Relaxed surfaces of YTi2Ga4 (I4/mmm)

Miller indices refer to the conventional cell with roughly a = 6.7 Å, c = 5.4 Å. A slab's termination, or an adsorbate's site, needn't be the most stable one. Unless it was free, the lattice is the bulk crystal's, which may come from another functional.

A (101) slab (16 Ga, 8 Ti and 4 Y atoms), relaxed in PBEsol:
28
Lattice="5.4349 0 0 1.3353 5.2683 0 0 0 30.4205" pbc="T T F"
Ga 2.7 0.458 7.748
Ga 1.107 2.505 7.748
Ti 3.908 3.041 7.957
Y 6.695 5.209 8.815
Ti 2.693 2.096 10.022
Ga 5.398 2.525 10.199
Ga 3.774 4.613 10.199
Ga 4.099 0.605 11.837
Ga 1.593 3.825 11.837
Ti 1.384 1.077 12.081
Y 4.102 3.192 13.087
Ti 0.045 0.035 14.156
Ga 2.758 0.487 14.4
Ga 1.15 2.554 14.4
Ga 4.379 1.748 16.021
Ga 2.771 3.815 16.021
Ti 5.483 4.267 16.264
Y 1.426 1.11 17.333
Ti 4.145 3.225 18.339
Ga 3.935 0.477 18.584
Ga 1.429 3.697 18.584
Ga 5.565 1.777 20.221
Ga 3.09 4.958 20.221
Ti 2.835 2.206 20.398
Y 5.604 4.361 21.606
Ti 1.621 1.261 22.464
Ga 4.421 1.797 22.673
Ga 2.828 3.844 22.673

A (431) slab (32 Ga, 16 Ti and 8 Y atoms), relaxed in PBEsol:
56
Lattice="5.4349 0 0 1.5224 17.0447 0 0 0 25.1571" pbc="T T F"
Ga 1.483 2.404 7.787
Ga 4.213 13.4 7.859
Ti 2.854 11.069 8.004
Y 4.048 3.613 8.054
Ga 5.602 10.823 8.234
Ti 1.483 13.165 8.44
Ga 1.219 4.949 8.505
Ga 4.3 6.544 8.937
Ga 5.311 0.903 9.047
Ti 5.647 15.412 9.05
Y 1.447 7.99 9.195
Ga 2.918 15.378 9.261
Ti 2.689 0.732 9.589
Ga 4.022 9.301 9.64
Ga 1.669 11.255 10.347
Ti 1.381 2.907 10.455
Ga 2.758 5.272 10.565
Y 4.236 12.522 10.654
Ga 4.11 2.763 10.829
Ti 5.481 5.154 11.009
Ga 1.291 13.949 11.059
Ga 4.452 15.681 11.483
Ti 4.177 7.386 11.587
Ga 5.56 9.738 11.709
Y 1.549 17.035 11.828
Ga 1.435 7.291 12.033
Ti 2.854 9.654 12.194
Ga 2.545 1.311 12.28
Ga 5.654 3.186 12.878
Ti 1.433 11.887 12.963
Ga 2.851 14.25 13.124
Y 2.738 4.506 13.329
Ga 4.162 11.804 13.448
Ti 5.545 14.155 13.57
Ga 5.269 5.86 13.674
Ga 2.995 7.592 14.098
Ti 4.24 16.387 14.148
Ga 4.089 1.733 14.328
Y 5.485 9.019 14.503
Ga 1.528 16.269 14.592
Ti 1.383 1.589 14.703
Ga 2.617 10.286 14.81
Ga 5.699 12.241 15.517
Ti 5.511 3.764 15.569
Ga 1.368 6.163 15.896
Y 2.839 13.551 15.962
Ga 2.888 3.593 16.11
Ti 4.075 6.129 16.108
Ga 5.421 14.997 16.22
Ti 2.804 8.376 16.717
Ga 3.068 16.593 16.652
Ga 4.12 10.718 16.923
Y 4.151 0.884 17.103
Ti 1.432 10.472 17.153
Ga 5.509 8.141 17.299
Ga 1.282 2.093 17.37

A (112) slab (20 Ga, 10 Ti and 5 Y atoms), relaxed in PBEsol:
35
Lattice="5.4349 0 0 0 9.4405 0 0 0 26.5005" pbc="T T F"
Ga 5.009 0 7.886
Ga 1.234 1.857 8.62
Ga 1.234 7.583 8.62
Ti 4.022 2.329 8.658
Y 1.287 4.72 8.678
Ti 4.022 7.112 8.658
Ga 2.879 0 9.529
Ga 3.874 4.72 9.887
Y 0.004 0 10.916
Ti 2.719 2.376 10.92
Ga 5.427 2.874 10.92
Ga 5.427 6.566 10.92
Ti 2.719 7.065 10.92
Ga 1.598 4.72 11.856
Ga 2.511 0 12.326
Ga 4.1 1.848 13.25
Ti 1.382 2.359 13.25
Y 4.1 4.72 13.25
Ti 1.382 7.082 13.25
Ga 4.1 7.592 13.25
Ga 0.253 0 14.175
Ga 1.166 4.72 14.644
Y 2.76 0 15.585
Ti 0.045 2.376 15.581
Ga 2.772 2.874 15.58
Ga 2.772 6.566 15.58
Ti 0.045 7.065 15.581
Ga 4.325 4.72 16.614
Ga 5.32 0 16.971
Ti 4.177 2.329 17.843
Y 1.477 4.72 17.822
Ti 4.177 7.112 17.843
Ga 1.53 1.857 17.881
Ga 1.53 7.583 17.881
Ga 3.19 0 18.614

A (110) slab (12 Ga, 6 Ti and 3 Y atoms), relaxed in PBEsol with the first 7 atoms held:
21
Lattice="5.3879 0 0 2.694 4.7202 0 0 0 27.603" pbc="T T F"
Y 0 0 12.37
Ga 2.694 1.858 12.37
Ga 5.388 2.863 12.37
Ga 2.694 0 14.228
Ti 1.347 2.36 14.73
Ti 4.041 2.36 14.73
Ga 0 0 15.233
Y 2.694 0 7.615
Ga 5.388 1.758 7.647
Ga 2.694 2.962 7.647
Ga 0 0 9.51
Ti 1.347 2.36 10.011
Ti 4.041 2.36 10.011
Ga 2.694 0 10.513
Y 2.694 0 17.098
Ga 5.388 1.831 17.088
Ga 2.694 2.889 17.088
Ga 0 0 19.112
Ti 1.347 2.36 19.394
Ti 4.041 2.36 19.394
Ga 2.694 0 20.014

A (213) slab (28 Ga, 14 Ti and 7 Y atoms), relaxed in PBEsol:
49
Lattice="5.4349 0 0 1.3353 14.3527 0 0 0 25.467" pbc="T T F"
Ga 1.142 2.117 7.764
Ti 3.938 2.597 7.941
Y 1.26 4.968 8.23
Ga 4.998 9.763 8.243
Ga 2.718 0.149 8.354
Ti 3.99 7.368 8.599
Ga 1.211 7.818 8.656
Ti 3.993 12.008 9.247
Ga 1.209 11.474 9.255
Ga 3.857 4.821 9.433
Y 6.727 14.337 9.545
Ga 2.854 9.527 9.841
Ti 2.734 2.375 10.093
Ga 5.436 2.819 10.161
Ga 5.416 6.474 10.731
Ti 2.708 6.962 10.832
Ga 3.804 14.12 11.031
Y 5.4 9.298 11.272
Ga 1.592 4.516 11.378
Ti 2.698 11.632 11.59
Ga 5.425 12.151 11.624
Ga 4.142 1.435 12.239
Ti 1.417 1.948 12.342
Ga 2.494 9.078 12.623
Y 4.1 4.276 12.733
Ga 1.605 13.826 12.844
Ti 1.347 6.603 13.125
Ga 4.057 7.117 13.227
Ga 4.11 10.753 13.843
Ti 1.401 11.272 13.876
Ga 1.172 4.035 14.089
Y 4.134 13.606 14.195
Ga 5.731 8.784 14.436
Ti 5.491 1.589 14.635
Ga 2.783 2.077 14.736
Ga 2.763 5.732 15.306
Ti 5.465 6.176 15.374
Ga 1.246 13.377 15.625
Y 2.808 8.567 15.922
Ga 4.342 3.73 16.034
Ti 5.542 10.896 16.22
Ga 2.89 11.43 16.212
Ga 1.553 0.733 16.811
Ti 4.209 1.183 16.868
Ga 5.481 8.402 17.113
Y 1.504 3.583 17.237
Ga 4.537 13.141 17.224
Ti 4.262 5.954 17.526
Ga 1.623 6.434 17.703

A (211) slab (16 Ga, 8 Ti and 4 Y atoms), relaxed in PBEsol:
28
Lattice="5.4349 0 0 1.4289 8.4587 0 0 0 24.7175" pbc="T T F"
Ga 1.48 3.439 7.719
Ti 5.486 7.812 8.017
Ga 2.833 7.56 8.181
Y 4.061 4.564 8.328
Ga 5.326 1.684 8.602
Ti 2.704 1.327 9.074
Ga 1.222 5.707 9.178
Ga 4.323 7.311 10.328
Ti 1.41 3.251 10.419
Ga 4.125 2.991 10.807
Y 1.451 8.446 10.984
Ga 2.758 5.456 11.297
Ti 5.477 5.219 11.698
Ga 2.495 1.194 11.863
Ga 5.704 2.689 12.854
Ti 4.151 7.122 13.019
Ga 1.435 6.886 13.421
Y 2.743 3.896 13.733
Ga 4.074 0.892 13.91
Ti 1.354 0.632 14.298
Ga 5.305 5.031 14.389
Ga 2.971 6.635 15.54
Ti 5.495 2.556 15.644
Ga 2.873 2.199 16.115
Y 5.567 7.778 16.389
Ga 1.36 4.782 16.536
Ti 4.142 4.53 16.7
Ga 1.284 0.445 16.999

A (201) slab (32 Ga, 16 Ti and 8 Y atoms), relaxed in PBEsol:
56
Lattice="6.6754 0 0 0 12.676 0 0 0 26.6496" pbc="T T F"
Ti 3.338 0.955 7.842
Ga 1.278 2.561 8.069
Ga 5.397 2.561 8.069
Y 0 12.388 8.328
Ga 1.304 9.609 8.654
Ga 5.371 9.609 8.654
Ti 0 5.034 9.05
Ti 3.338 11.409 9.123
Ga 2.026 6.892 9.367
Ga 4.649 6.892 9.367
Y 3.338 4.098 9.582
Ga 1.991 0.978 10.117
Ga 4.684 0.978 10.117
Ti 3.338 9.204 10.412
Ti 0 2.907 10.526
Ga 1.293 11.056 10.94
Ga 5.382 11.056 10.94
Y 0 8.125 11.1
Ga 1.322 5.128 11.449
Ga 5.353 5.128 11.449
Ti 3.338 6.973 11.927
Ti 0 0.603 11.955
Ga 2.047 2.433 12.293
Ga 4.629 2.433 12.293
Y 3.338 12.143 12.655
Ga 2.023 9.151 12.931
Ga 4.653 9.151 12.931
Ti 3.338 4.666 13.279
Ti 0 10.993 13.371
Ga 1.315 6.508 13.719
Ga 5.36 6.508 13.719
Y 0 3.516 13.994
Ga 1.291 0.55 14.357
Ga 5.385 0.55 14.357
Ti 3.338 2.38 14.694
Ti 0 8.686 14.722
Ga 2.016 10.531 15.201
Ga 4.66 10.531 15.201
Y 3.338 7.534 15.55
Ga 2.045 4.603 15.71
Ga 4.631 4.603 15.71
Ti 3.338 0.076 16.123
Ti 0 6.455 16.237
Ga 1.347 2.005 16.532
Ga 5.329 2.005 16.532
Y 0 11.561 17.068
Ga 1.312 8.767 17.283
Ga 5.364 8.767 17.283
Ti 0 4.25 17.527
Ti 3.338 10.625 17.6
Ga 2.033 6.05 17.995
Ga 4.642 6.05 17.995
Y 3.338 3.271 18.321
Ga 2.059 0.422 18.581
Ga 4.616 0.422 18.581
Ti 0 2.028 18.807

A (312) slab (28 Ga, 14 Ti and 7 Y atoms), relaxed in PBEsol:
49
Lattice="5.4349 0 0 0.0935 13.2933 0 0 0 27.2849" pbc="T T F"
Ga 1.361 4.091 7.796
Ga 5.18 2.258 8.375
Y 3.953 5.079 8.587
Ti 2.588 1.779 8.698
Ti 5.42 8.343 8.848
Ga 2.761 8.047 9.008
Ga 2.872 12.442 9.29
Ga 1.13 6.048 9.63
Ga 1.356 10.405 9.886
Y 5.525 13.252 10.159
Ti 4.122 9.998 10.334
Ti 1.367 3.365 10.408
Ga 4.067 2.998 10.678
Ga 4.323 7.329 11.037
Ga 2.475 0.991 11.312
Ga 2.729 5.367 11.64
Y 1.441 8.297 11.941
Ti 2.856 11.594 11.948
Ti 5.45 4.998 12.003
Ga 0.127 11.271 12.323
Ga 0.26 2.275 12.628
Ga 3.915 9.315 13.033
Ga 4.125 0.297 13.247
Y 2.764 3.294 13.642
Ti 1.49 13.265 13.634
Ti 4.132 6.617 13.651
Ga 1.403 6.291 14.038
Ga 1.707 10.567 14.252
Ga 5.268 4.314 14.656
Ga 5.495 8.612 14.962
Ti 0.078 1.591 15.282
Ti 2.766 8.289 15.337
Y 4.181 11.585 15.344
Ga 2.8 1.222 15.645
Ga 3.053 5.598 15.973
Ga 1.299 12.553 16.248
Ga 1.461 3.591 16.607
Ti 4.162 3.224 16.877
Ti 1.5 9.884 16.951
Y 0.097 6.63 17.126
Ga 4.266 9.478 17.399
Ga 4.399 0.541 17.655
Ga 2.75 7.44 17.995
Ga 2.861 11.835 18.277
Ti 0.202 11.54 18.437
Ti 2.941 4.81 18.587
Y 1.576 1.51 18.698
Ga 0.348 4.331 18.91
Ga 4.168 2.498 19.489

A (411) slab (28 Ga, 14 Ti and 7 Y atoms), relaxed in PBEsol:
49
Lattice="8.5785 0 0 2.4787 9.0251 0 0 0 26.1039" pbc="T T F"
Ga 5.027 1.04 7.713
Ti 4.259 3.523 8.206
Ga 9.476 8.474 8.239
Y 7.667 2.537 8.386
Ga 8.39 5.747 8.59
Ti 2.662 1.674 8.868
Ga 1.784 4.205 9.026
Ga 4.014 6.14 9.174
Ti 3.308 8.776 9.568
Y 6.696 7.798 9.716
Ga 6.13 4.641 9.765
Ga 4.992 1.919 10.176
Ti 10.216 6.818 10.303
Ga 6.991 0.397 10.717
Ga 0.71 2.237 10.743
Ti 8.531 4.838 11.143
Ga 2.723 0.655 11.377
Y 3.405 3.946 11.473
Ga 4.051 7.089 11.634
Ti 6.848 2.909 11.907
Ga 6.107 5.568 12.223
Ga 8.281 7.377 12.225
Ti 5.156 0.985 12.683
Ga 1.779 5.847 12.91
Y 0 0 13.052
Ga 9.279 3.178 13.194
Ti 5.901 8.04 13.421
Ga 2.777 1.648 13.879
Ga 4.95 3.457 13.881
Ti 4.209 6.116 14.197
Ga 7.006 1.936 14.469
Y 7.652 5.079 14.631
Ga 8.335 8.37 14.727
Ti 2.526 4.187 14.961
Ga 10.348 6.788 15.361
Ga 4.066 8.628 15.387
Ti 0.841 2.207 15.8
Ga 6.066 7.106 15.928
Ga 4.928 4.384 16.339
Y 4.362 1.227 16.388
Ti 7.749 0.249 16.536
Ga 7.044 2.886 16.93
Ga 9.274 4.82 17.078
Ti 8.395 7.351 17.236
Ga 2.667 3.278 17.513
Y 3.391 6.488 17.718
Ga 1.582 0.551 17.865
Ti 6.799 5.502 17.897
Ga 6.03 7.985 18.391

A (101) slab (32 Ga, 16 Ti and 8 Y atoms), relaxed in PBEsol:
56
Lattice="6.6754 0 0 0 8.5785 0 0 0 32.0706" pbc="T T F"
Y 0 0.463 7.963
Ti 3.338 0.971 8.807
Ti 0 5.347 8.827
Ga 1.416 2.938 8.902
Ga 5.259 2.938 8.902
Ga 2.024 7.202 8.919
Ga 4.652 7.202 8.919
Ga 2.03 5.051 10.546
Ga 4.645 5.051 10.546
Ga 1.331 0.77 10.639
Ga 5.344 0.77 10.639
Ti 3.338 2.628 10.845
Ti 0 6.891 10.81
Y 0 3.391 11.758
Y 3.338 7.665 11.798
Ti 3.338 4.235 12.877
Ti 0 8.498 12.912
Ga 2.013 1.816 13.132
Ga 4.663 1.816 13.132
Ga 1.312 6.096 13.12
Ga 5.363 6.096 13.12
Ga 1.307 4.047 14.741
Ga 5.369 4.047 14.741
Ga 2.031 8.344 14.762
Ga 4.644 8.344 14.762
Ti 0 1.626 14.998
Ti 3.338 5.911 14.994
Y 0 6.754 16.02
Y 3.338 2.492 16.05
Ti 0 3.336 17.077
Ti 3.338 7.621 17.073
Ga 1.307 0.903 17.308
Ga 5.369 0.903 17.308
Ga 2.031 5.199 17.33
Ga 4.644 5.199 17.33
Ga 1.325 7.431 18.939
Ga 5.351 7.431 18.939
Ga 2.026 3.151 18.951
Ga 4.65 3.151 18.951
Ti 3.338 0.748 19.158
Ti 0 5.012 19.194
Y 0 1.582 20.273
Y 3.338 5.856 20.313
Ti 0 6.619 21.226
Ti 3.338 2.356 21.261
Ga 2.006 8.477 21.431
Ga 4.669 8.477 21.431
Ga 1.308 4.196 21.525
Ga 5.368 4.196 21.525
Ga 1.314 2.045 23.151
Ga 5.361 2.045 23.151
Ti 3.338 3.9 23.244
Ga 1.921 6.309 23.169
Ga 4.754 6.309 23.169
Ti 0 8.276 23.264
Y 3.338 0.205 24.107

A (321) slab (48 Ga, 24 Ti and 12 Y atoms), relaxed in PBEsol:
84
Lattice="10.8698 0 0 -1.2418 12.615 0 0 0 25.8056" pbc="T T F"
Y 10.68 0.013 7.823
Ga 7.829 1.232 8.299
Ga 2.326 1.323 8.251
Ti 4.164 7.473 8.405
Ti 9.59 7.461 8.394
Ga 5.54 9.806 8.442
Ga 0.022 9.858 8.43
Ga 1.468 7.235 8.552
Ga 6.923 7.199 8.585
Ga 0.177 2.871 8.871
Ga 5.734 2.914 8.874
Ti 2.811 9.527 8.969
Ti 8.237 9.503 9.035
Y 2.769 4.317 9.238
Y 8.238 4.289 9.255
Ga 5.384 5.528 9.799
Ga -0.073 5.557 9.821
Ti 1.463 11.713 9.798
Ti 6.992 11.683 9.817
Ga 4.227 11.658 10.002
Ga 4.055 1.511 10.167
Ga 9.5 1.475 10.353
Ga 9.658 11.449 10.39
Ga 8.415 7.42 10.748
Ga 2.945 7.455 10.718
Ti 1.352 1.219 10.825
Ti 6.822 1.251 10.867
Y 0.114 8.631 11.14
Y 5.532 8.634 11.138
Ti 0.05 3.466 11.565
Ti 5.487 3.458 11.557
Ga 2.607 10.025 11.68
Ga 8.011 9.979 11.755
Ga 1.449 5.764 11.939
Ga 2.764 3.299 11.983
Ga 8.197 3.322 12.03
Ga 6.87 5.786 11.961
Ga 5.818 11.593 12.297
Ti 4.172 5.662 12.364
Ti 9.616 5.651 12.419
Ga 0.422 11.603 12.354
Y 4.125 0.416 12.813
Y 9.509 0.391 12.993
Ti 2.776 7.771 13.386
Ti 8.22 7.76 13.442
Ga 1.1 1.819 13.451
Ga 6.574 1.829 13.508
Ga 5.523 7.636 13.845
Ga 4.195 10.1 13.776
Ga 9.628 10.123 13.823
Ga 0.074 7.658 13.866
Ga 4.381 3.443 14.05
Ga 9.785 3.397 14.126
Ti 1.472 9.956 14.24
Ti 6.905 9.964 14.248
Y 1.408 4.791 14.666
Y 6.86 4.788 14.668
Ti 5.57 12.171 14.939
Ti 0.171 12.203 14.98
Ga 3.977 6.002 15.058
Ga 9.447 5.967 15.088
Ga 2.734 1.973 15.416
Ga 2.893 11.947 15.453
Ga 8.337 11.912 15.639
Ga 8.165 1.764 15.804
Ti 0.059 1.709 16.008
Ti 5.4 1.739 15.988
Ga 1.596 7.865 15.985
Ga 7.008 7.894 16.006
Y 4.155 9.133 16.551
Y 9.623 9.105 16.568
Ti 4.156 3.919 16.771
Ti 9.581 3.895 16.837
Ga 6.658 10.508 16.931
Ga 1.346 10.552 16.935
Ga 5.469 6.223 17.221
Ga 0.054 6.187 17.254
Ga 1.5 3.564 17.376
Ga 6.852 3.616 17.363
Ti 8.228 5.949 17.401
Ti 2.802 5.961 17.412
Ga 4.563 12.19 17.507
Ga -0.803 12.099 17.555
Y 2.954 0.794 17.982

A (321) slab (24 Ga, 12 Ti and 6 Y atoms), relaxed in PBEsol with the first 16 atoms held:
42
Lattice="5.4349 0 0 -1.2418 12.615 0 0 0 25.8988" pbc="T T F"
Ga 2.486 1.316 11.245
Ti 4.146 7.392 11.152
Ga 1.429 7.204 11.618
Ga 0.094 9.75 11.561
Ga 0.278 3.024 11.934
Ti 2.811 9.562 12.027
Y 2.764 4.34 12.465
Ti 1.476 11.732 12.903
Ga -0.185 5.655 12.996
Ga 4.1 1.475 13.312
Ga 4.193 11.544 13.369
Ga 3.042 7.363 13.685
Ti 1.382 1.287 13.778
Y 0.094 8.679 14.216
Ti 0.047 3.456 14.654
Ga 2.58 9.995 14.747
Ti 2.833 11.395 7.872
Ga 0.008 1.119 8.011
Ga 0.14 11.143 8.115
Ga 4.234 6.99 8.497
Ti 2.717 0.827 8.584
Y 1.375 8.237 8.868
Ti 1.414 3.001 9.436
Ga 3.97 9.543 9.45
Ga 4.133 2.921 9.695
Ga 2.637 5.455 9.749
Ga 1.663 11.297 10.242
Ti 0.016 5.243 10.266
Y -1.238 12.578 10.692
Ga 1.405 5.836 15.021
Ga 2.776 3.271 15.094
Ti 4.127 5.638 15.433
Ga 0.299 11.755 15.51
Y 4.103 0.444 16.09
Ti 2.831 7.755 16.437
Ga 1.241 1.83 16.528
Ga 0.196 7.507 16.934
Ga 4.125 10.128 16.855
Ti 1.45 9.918 17.086
Ga 4.294 3.413 17.159
Y 1.467 4.715 17.698
Ga 4.037 5.89 18.118
